Relaxed surfaces of ScAlN2 (Pmc21)

Miller indices refer to the conventional cell with roughly a = 3.3 Å, b = 6.0 Å, c = 5.0 Å. A slab's termination, or an adsorbate's site, needn't be the most stable one. Unless it was free, the lattice is the bulk crystal's, which may come from another functional.

A (010) slab (4 Al, 8 N and 4 Sc atoms), relaxed in RPBE:
16
Lattice="3.3525 0 0 0 5.0885 0 0 0 24.6827" pbc="T T F"
Sc 0 2.633 7.527
N 0 4.662 7.555
Al 1.676 0.067 8.391
N 1.676 2.023 8.522
N 1.676 4.572 10.23
Al 1.676 2.669 10.341
Sc 0 0.043 11.295
N 0 2.209 11.252
Sc 0 2.588 13.388
N 0 4.753 13.431
Al 1.676 0.125 14.342
N 1.676 2.028 14.453
N 1.676 4.567 16.161
Al 1.676 2.611 16.292
N 0 2.118 17.128
Sc 0 0.088 17.156

A (010) slab with H added as an adsorbate (8 Al, 1 H, 16 N and 8 Sc atoms, net moment 0.9 μB), relaxed in RPBE with the first 20 atoms held:
33
Lattice="3.3525 5.0885 0 -3.3525 5.0885 0 0 0 24.6827" pbc="T T F"
Sc 0 2.633 6.277
N 0 4.662 6.305
Sc 0 7.721 6.277
N 0 9.751 6.305
Al -1.676 5.155 7.141
Al 1.676 5.155 7.141
N -1.676 7.111 7.272
N 1.676 7.111 7.272
N -1.676 4.572 8.98
N 1.676 4.572 8.98
Al -1.676 2.669 9.091
Al 1.676 2.669 9.091
Sc 0 0.043 10.045
N 0 2.209 10.002
Sc 0 5.132 10.045
N 0 7.297 10.002
Sc 0 2.588 12.138
Sc 0 7.676 12.138
N 0 4.753 12.181
N 0 9.842 12.181
Al -1.671 5.207 13.109
Al 1.671 5.207 13.109
N -1.688 7.115 13.214
N 1.689 7.115 13.214
N -1.614 4.588 14.928
N 1.613 4.588 14.929
Al -1.631 2.655 15
Al 1.63 2.655 15
N 0 2.002 15.888
N 0 7.492 15.854
Sc 0 5.41 15.957
Sc 0 9.838 15.999
H 0 2.362 16.856

A (010) slab (8 Al, 16 N and 8 Sc atoms), relaxed in RPBE with the first 20 atoms held:
32
Lattice="3.3525 5.0885 0 -3.3525 5.0885 0 0 0 24.6827" pbc="T T F"
Sc 0 2.633 6.277
N 0 4.662 6.305
Sc 0 7.721 6.277
N 0 9.751 6.305
Al -1.676 5.155 7.141
Al 1.676 5.155 7.141
N -1.676 7.111 7.272
N 1.676 7.111 7.272
N -1.676 4.572 8.98
N 1.676 4.572 8.98
Al -1.676 2.669 9.091
Al 1.676 2.669 9.091
Sc 0 0.043 10.045
N 0 2.209 10.002
Sc 0 5.132 10.045
N 0 7.297 10.002
Sc 0 2.588 12.138
Sc 0 7.676 12.138
N 0 4.753 12.181
N 0 9.842 12.181
Al -1.675 5.213 13.092
Al 1.675 5.213 13.092
N -1.677 7.117 13.203
N 1.677 7.117 13.203
N -1.669 4.567 14.91
N 1.669 4.567 14.911
Al -1.67 2.611 15.041
Al 1.67 2.611 15.041
Sc 0 0.073 15.904
N 0 2.102 15.878
Sc 0 5.193 15.907
N 0 7.221 15.876

A (110) slab with H added as an adsorbate (6 Al, 1 H, 12 N and 6 Sc atoms, net moment 1 μB), relaxed in RPBE with the first 12 atoms held:
25
Lattice="5.0885 0 0 0 6.8162 0 0 0 21.8011" pbc="T T F"
Sc 0.109 5.927 6.203
N 1.991 2.662 6.31
N 2.073 5.87 6.374
Al 0.237 2.573 6.689
Al 2.607 4.226 7.145
N 4.533 4.183 7.115
Sc 2.57 0.905 7.191
N 4.751 0.89 7.281
N 2.186 4.213 9.122
Al 0.119 0.915 9.232
Sc 0.022 4.297 9.175
N 2.027 1.017 9.254
N 4.572 2.497 10.048
Al 2.656 2.596 10.075
Sc 2.556 6.054 10.176
N 4.729 6.136 10.206
N 2.206 2.587 11.983
Sc 0.026 2.597 12.074
Al 0.075 6.014 12.117
N 1.984 6.131 12.236
Al 2.607 0.957 12.934
N 4.621 4.393 12.886
N 4.496 0.758 13.042
Sc 2.625 4.324 13.111
H 4.817 0.729 14.016

A (110) slab (6 Al, 12 N and 6 Sc atoms), relaxed in RPBE with the first 12 atoms held:
24
Lattice="5.0885 0 0 0 6.8162 0 0 0 21.8011" pbc="T T F"
Sc 0.109 5.927 6.203
N 1.991 2.662 6.31
N 2.073 5.87 6.374
Al 0.237 2.573 6.689
Al 2.607 4.226 7.145
N 4.533 4.183 7.115
Sc 2.57 0.905 7.191
N 4.751 0.89 7.281
N 2.186 4.213 9.122
Al 0.119 0.915 9.232
Sc 0.022 4.297 9.175
N 2.027 1.017 9.254
N 4.571 2.501 10.048
Al 2.663 2.604 10.07
Sc 2.566 6.038 10.127
N 4.73 6.122 10.18
N 2.207 2.63 12.02
Sc 0.025 2.616 12.111
Al 0.064 6.111 12.157
N 1.989 6.153 12.187
Al 2.782 0.947 12.611
N 4.617 4.467 12.931
N 4.536 0.859 12.99
Sc 2.653 4.409 13.099

A (120) slab (8 Al, 16 N and 8 Sc atoms), relaxed in RPBE:
32
Lattice="5.0885 0 0 0 8.9542 0 0 0 22.9887" pbc="T T F"
N 2.002 7.617 7.572
Sc 2.591 5.728 7.788
N 4.671 5.668 7.904
Al 0.214 7.409 7.862
Sc 0.096 1.881 8.497
N 2.093 1.755 8.631
Al 2.62 8.882 8.827
N 4.551 8.863 8.751
Al 0.105 5.067 9.662
N 2.025 5.173 9.704
Sc 2.571 3.18 10.069
N 4.766 3.191 10.093
N 2.192 8.222 10.688
Sc 0.022 8.296 10.742
N 4.573 6.3 10.978
Al 2.659 6.365 11.058
Al 0.114 2.589 11.931
N 2.028 2.655 12.011
Sc 2.566 0.658 12.247
N 4.736 0.732 12.301
Sc 0.026 5.775 12.92
N 2.222 5.763 12.896
N 4.57 3.781 13.284
Al 2.649 3.888 13.326
Al 0.076 0.072 14.162
N 2.007 0.092 14.237
N 4.637 7.2 14.358
Sc 2.64 7.074 14.492
Al 2.758 1.546 15.127
N 2.126 3.286 15.085
Sc 0.047 3.226 15.201
N 4.547 1.337 15.417

A (120) slab with H added as an adsorbate (8 Al, 1 H, 16 N and 8 Sc atoms, net moment 0.7 μB), relaxed in RPBE with the first 18 atoms held:
33
Lattice="5.0885 0 0 0 8.9542 0 0 0 22.9887" pbc="T T F"
N 2.002 7.617 6.322
Sc 2.591 5.728 6.538
Al 0.214 7.409 6.612
N 4.671 5.668 6.654
Sc 0.096 1.881 7.247
N 2.093 1.755 7.381
N 4.551 8.863 7.501
Al 2.62 8.882 7.577
Al 0.105 5.067 8.412
N 2.025 5.173 8.454
Sc 2.571 3.18 8.819
N 4.766 3.191 8.843
N 2.192 8.222 9.438
Sc 0.022 8.296 9.492
N 4.573 6.3 9.728
Al 2.659 6.365 9.808
Al 0.114 2.589 10.681
N 2.028 2.655 10.761
Sc 2.56 0.652 10.993
N 4.722 0.756 11.079
N 2.218 5.743 11.643
Sc 0.029 5.771 11.661
N 4.57 3.753 12.075
Al 2.645 3.885 12.071
Al 0.085 0.045 12.839
N 1.991 0.09 13.005
N 4.629 7.226 13.032
Sc 2.648 7.029 13.26
N 2.108 3.259 13.819
Al 2.679 1.534 13.895
Sc 0.096 3.369 13.978
N 4.51 1.294 14.243
H 4.735 0.864 15.147

A (120) slab with H added as an adsorbate (8 Al, 1 H, 16 N and 8 Sc atoms, net moment 0.7 μB), relaxed in RPBE with the first 18 atoms held:
33
Lattice="5.0885 0 0 0 8.9542 0 0 0 22.9887" pbc="T T F"
N 2.002 7.617 6.322
Sc 2.591 5.728 6.538
Al 0.214 7.409 6.612
N 4.671 5.668 6.654
Sc 0.096 1.881 7.247
N 2.093 1.755 7.381
N 4.551 8.863 7.501
Al 2.62 8.882 7.577
Al 0.105 5.067 8.412
N 2.025 5.173 8.454
Sc 2.571 3.18 8.819
N 4.766 3.191 8.843
N 2.192 8.222 9.438
Sc 0.022 8.296 9.492
N 4.573 6.3 9.728
Al 2.659 6.365 9.808
Al 0.114 2.589 10.681
N 2.028 2.655 10.761
Sc 2.573 0.647 10.998
N 4.734 0.752 11.045
N 2.22 5.751 11.646
Sc 0.032 5.79 11.669
N 4.567 3.774 12.044
Al 2.67 3.914 12
Al 0.072 0.094 12.883
N 1.986 0.095 12.988
N 4.626 7.25 13.015
Sc 2.665 7.056 13.263
N 2.143 3.236 13.827
Al 2.76 1.437 13.942
Sc 5.048 3.249 13.961
N 4.545 1.348 14.177
H 2.449 3.87 14.588

A (113) slab (16 Al, 32 N and 16 Sc atoms), relaxed in r2SCAN with the first 24 atoms held:
64
Lattice="6.7748 0 0 1.8853 9.9994 0 0 0 26.2727" pbc="T T F"
Sc 4.418 6.698 11.109
Al 7.724 6.613 11.166
Sc 4.242 2.073 11.322
N 2.481 3.117 11.339
Al 0.936 2.067 11.425
N 6.087 3.133 11.56
N 4.549 8.667 11.653
N 7.718 8.469 11.752
Sc 2.788 9.214 12.543
Al 6.095 9.128 12.6
Sc 2.612 4.589 12.756
N 7.626 5.633 12.773
Al 6.081 4.583 12.859
N 4.457 5.649 12.994
N 1.034 1.183 13.087
N 4.203 0.985 13.186
Al 2.579 1.645 14.034
Sc 6.048 1.73 13.977
Sc 7.757 7.105 14.19
N 5.996 8.149 14.207
Al 4.451 7.099 14.293
N 2.827 8.164 14.428
N 6.179 3.699 14.521
N 2.573 3.501 14.62
N 6.099 1.174 7.886
Sc 1.112 1.753 8.274
Al 4.597 1.866 8.486
Sc 2.645 6.9 8.517
N 7.738 7.92 8.483
N 1.099 3.678 8.751
Al 6.079 7.378 8.875
N 4.357 7.999 8.876
N 4.208 3.541 8.997
Sc 7.875 9.699 9.507
Sc 6.119 4.143 9.627
Al 2.585 4.086 9.741
N 4.044 0.633 9.769
Al 4.43 9.546 10.005
N 1.024 0.655 10.138
N 6.178 6.122 10.209
N 2.571 5.932 10.363
Sc 4.36 4.375 15.263
Sc 6.108 9.707 15.425
Al 1.034 4.18 15.478
N 2.472 0.694 15.688
Al 2.803 9.663 15.772
N 6.057 0.774 15.951
N 7.746 5.993 16.049
N 4.515 6.264 16.003
Al 6.106 2.505 16.707
Al 6.145 6.66 16.899
Sc 2.738 6.901 16.948
N 0.953 3.149 17.134
N 4.574 3.382 17.094
Sc 2.872 2.175 17.209
N 6.167 8.484 17.172
N 2.854 8.974 17.549
Al 4.641 9.374 17.849
Sc 7.429 9.752 18.046
Al 4.487 4.938 18.134
N 3.764 0.776 18.447
Sc 1.002 4.794 18.405
N 2.843 5.563 18.455
N 6.045 5.729 18.491

A (013) slab (28 Al, 56 N and 28 Sc atoms), relaxed in r2SCAN with the first 42 atoms held:
112
Lattice="6.6458 0 0 0 18.3909 0 0 0 26.0273" pbc="T T F"
N 0 14.328 11.105
N 3.323 14.328 11.105
Al 1.661 15.332 11.251
Al 4.984 15.332 11.251
N 1.661 3.242 11.443
N 4.984 3.242 11.443
Al 1.661 5.11 11.538
Al 4.984 5.11 11.538
N 1.661 11.194 11.79
N 4.984 11.194 11.79
Sc 0 12.375 11.982
Sc 3.323 12.375 11.982
Sc 0 2.332 12.219
Sc 3.323 2.332 12.219
N 0 0.207 12.482
N 3.323 0.207 12.482
N 0 8.642 12.695
N 3.323 8.642 12.695
Al 1.661 9.646 12.84
Al 4.984 9.646 12.84
N 1.661 15.947 13.032
N 4.984 15.947 13.032
Al 1.661 17.815 13.127
Al 4.984 17.815 13.127
N 1.661 5.508 13.38
N 4.984 5.508 13.38
Sc 0 6.689 13.571
Sc 3.323 6.689 13.571
Sc 0 15.037 13.808
Sc 3.323 15.037 13.808
N 0 12.912 14.072
N 3.323 12.912 14.072
N 0 2.956 14.285
N 3.323 2.956 14.285
Al 1.661 3.96 14.43
Al 4.984 3.96 14.43
N 1.661 10.261 14.622
N 4.984 10.261 14.622
Al 1.661 12.129 14.717
Al 4.984 12.129 14.717
N 1.661 18.213 14.97
N 4.984 18.213 14.97
Sc 0 0.948 7.643
N 3.323 7.321 8.043
N 0 17.488 8.014
N 0 7.326 8.052
N 3.323 17.258 8.082
Al 1.663 8.016 8.22
Al 4.983 8.016 8.22
N 1.643 14.684 8.403
N 5.003 14.684 8.403
Al 1.643 16.498 8.428
Al 5.003 16.498 8.428
N 1.655 4.197 8.633
N 4.991 4.197 8.633
Sc 0 5.291 8.779
Sc 3.323 5.282 8.754
Sc 0 13.694 8.999
Sc 3.323 13.725 8.976
N 0 1.672 9.497
N 0 11.657 9.504
N 3.323 11.68 9.499
Al 1.723 2.681 9.639
Al 4.923 2.681 9.639
N 3.323 1.727 9.737
N 1.666 8.984 9.792
N 4.98 8.984 9.792
Al 1.664 10.912 9.895
Al 4.982 10.912 9.895
Sc 3.323 18.071 10.119
N 1.639 16.927 10.34
N 5.007 16.927 10.34
Sc 0 18.045 10.342
Sc 3.323 8.044 10.561
Sc 0 8.054 10.558
N 0 5.946 10.986
N 3.323 5.936 10.979
Sc 0 0.937 14.844
Sc 3.323 0.93 14.824
Sc 0 9.205 15.169
Sc 3.323 9.208 15.169
N 0 7.158 15.713
N 3.323 7.159 15.713
N 0 15.582 15.829
N 3.323 15.586 15.972
Al 1.607 16.571 16.046
Al 5.039 16.571 16.046
N 1.655 4.488 16.235
N 4.991 4.488 16.235
Al 1.66 6.354 16.36
Al 4.986 6.354 16.36
N 1.631 12.478 16.59
N 5.014 12.478 16.59
Sc 3.323 13.6 16.628
Sc 0 13.701 16.647
Sc 0 3.462 16.694
Sc 3.323 3.472 16.684
N 0 1.435 17.02
N 3.323 1.464 17.018
Al 1.654 10.719 17.042
Al 4.992 10.719 17.042
Al 1.667 0.563 17.235
Al 4.979 0.563 17.235
N 0 9.914 17.26
N 3.323 9.934 17.254
N 1.733 17.264 17.762
N 4.913 17.264 17.762
N 1.664 6.886 18.122
N 4.982 6.886 18.122
Sc 0 7.903 18.058
Sc 3.323 7.91 18.051
Sc 3.323 16.305 18.303

A (113) slab (16 Al, 32 N and 16 Sc atoms), relaxed in r2SCAN with the first 24 atoms held:
64
Lattice="6.7748 0 0 1.8853 9.9994 0 0 0 26.3143" pbc="T T F"
Sc 4.418 6.698 11.694
Al 7.724 6.613 11.752
Sc 4.242 2.073 11.908
N 2.481 3.117 11.925
Al 0.936 2.067 12.011
N 6.087 3.133 12.146
N 4.549 8.667 12.239
N 7.718 8.469 12.338
Sc 2.788 9.214 13.128
Al 6.095 9.128 13.186
Sc 2.612 4.589 13.342
Al 6.081 4.583 13.445
N 7.626 5.633 13.359
N 4.457 5.649 13.58
N 1.034 1.183 13.673
N 4.203 0.985 13.772
Al 2.579 1.645 14.62
Sc 6.048 1.73 14.562
Sc 7.757 7.105 14.776
N 5.996 8.149 14.793
Al 4.451 7.099 14.879
N 2.827 8.164 15.014
N 6.179 3.699 15.107
N 2.573 3.501 15.206
Sc 4.253 4.476 7.686
N 2.568 5.538 7.666
Al 0.952 4.818 8.003
Al 6.526 9.625 7.967
N 3.05 0.681 8.069
N 6.003 5.405 8.067
N 5.881 0.961 8.374
Sc 1.109 1.415 8.717
N 7.347 8.169 8.826
Sc 2.567 7.106 8.991
Al 4.272 1.686 9.064
Al 5.938 6.974 9.174
N 1.102 3.486 9.261
N 4.172 3.483 9.528
N 4.35 7.909 9.504
Sc 6.092 4.132 10.21
Al 2.551 4.107 10.317
Sc 7.824 9.595 10.414
Al 4.481 9.502 10.53
N 4.169 0.565 10.625
N 1.014 0.609 10.72
N 6.196 6.085 10.844
N 2.508 5.948 10.883
Sc 4.387 4.307 15.997
Al 0.974 4.216 16.089
Sc 6.104 9.695 16.148
N 2.464 0.695 16.217
Al 2.872 9.634 16.331
N 6.135 0.722 16.535
N 7.725 6.052 16.566
N 4.546 6.303 16.616
Al 6.188 6.911 17.144
Al 6.101 2.478 17.293
Sc 2.727 6.962 17.315
Sc 2.594 2.278 17.502
N 4.445 3.048 17.611
N 0.879 3.242 17.675
N 6.451 8.54 17.86
N 2.775 8.786 18.008
Sc 7.9 9.646 18.493

A (013) slab (28 Al, 56 N and 28 Sc atoms), relaxed in r2SCAN with the first 42 atoms held:
112
Lattice="6.6458 0 0 0 18.3909 0 0 0 25.7903" pbc="T T F"
N 0 5.893 10.893
N 3.323 5.893 10.893
N 0 14.328 11.105
N 3.323 14.328 11.105
Al 1.661 15.332 11.251
Al 4.984 15.332 11.251
N 1.661 3.242 11.443
N 4.984 3.242 11.443
Al 1.661 5.11 11.538
Al 4.984 5.11 11.538
N 1.661 11.194 11.79
N 4.984 11.194 11.79
Sc 0 12.375 11.982
Sc 3.323 12.375 11.982
Sc 0 2.332 12.219
Sc 3.323 2.332 12.219
N 0 0.207 12.482
N 3.323 0.207 12.482
N 0 8.642 12.695
N 3.323 8.642 12.695
Al 1.661 9.646 12.84
Al 4.984 9.646 12.84
N 1.661 15.947 13.032
N 4.984 15.947 13.032
Al 1.661 17.815 13.127
Al 4.984 17.815 13.127
N 1.661 5.508 13.38
N 4.984 5.508 13.38
Sc 0 6.689 13.571
Sc 3.323 6.689 13.571
Sc 0 15.037 13.808
Sc 3.323 15.037 13.808
N 0 12.912 14.072
N 3.323 12.912 14.072
N 0 2.956 14.285
N 3.323 2.956 14.285
Al 1.661 3.96 14.43
Al 4.984 3.96 14.43
N 1.661 10.261 14.622
N 4.984 10.261 14.622
Al 1.661 12.129 14.717
Al 4.984 12.129 14.717
Sc 0 1.023 7.639
Sc 3.323 1.024 7.64
N 0 7.309 8.022
N 3.323 7.309 8.021
N 0 17.532 8.067
N 3.323 17.533 8.067
Al 1.662 8.012 8.203
Al 4.984 8.012 8.203
N 1.662 14.739 8.418
N 4.984 14.739 8.418
Al 1.661 16.54 8.439
Al 4.984 16.54 8.439
N 1.662 4.154 8.547
N 4.984 4.154 8.547
Sc 0 5.269 8.717
Sc 3.323 5.269 8.717
Sc 0 13.747 8.973
Sc 3.323 13.747 8.971
N 0 11.671 9.504
N 3.323 11.672 9.507
N 0 1.698 9.573
N 3.323 1.698 9.574
Al 1.661 2.694 9.638
Al 4.985 2.694 9.638
N 1.662 8.97 9.778
N 4.984 8.97 9.778
Al 1.661 10.925 9.88
Al 4.985 10.925 9.88
Sc 0 18.044 10.304
Sc 3.323 18.044 10.304
N 1.662 16.943 10.364
N 4.984 16.943 10.364
Sc 0 8.042 10.538
Sc 3.323 8.043 10.54
Sc 3.323 0.847 14.912
Sc 0 0.93 14.882
N 1.642 18.141 15.099
N 5.003 18.141 15.099
Sc 0 9.197 15.17
Sc 3.323 9.2 15.174
N 0 7.138 15.705
N 3.323 7.157 15.689
N 0 15.446 15.816
N 3.323 15.656 16.032
N 1.718 4.481 16.24
N 4.928 4.481 16.24
Al 1.534 16.508 16.178
Al 5.112 16.508 16.178
Al 1.685 6.353 16.361
Al 4.961 6.353 16.361
N 1.683 12.478 16.608
N 4.963 12.478 16.608
Sc 0 13.604 16.555
Sc 3.323 13.675 16.561
Sc 3.323 3.353 16.662
Sc 0 3.569 16.743
N 0 1.595 17.01
Al 1.667 10.706 17.047
Al 4.979 10.706 17.047
N 3.323 1.253 17.142
Al 1.534 0.538 17.304
Al 5.112 0.538 17.304
N 0 9.924 17.251
N 3.323 9.911 17.258
N 0.79 17.305 17.736
N 5.856 17.305 17.736
N 1.665 6.892 18.117
N 4.981 6.892 18.117
Sc 0 7.91 18.064
Sc 3.323 7.919 18.111
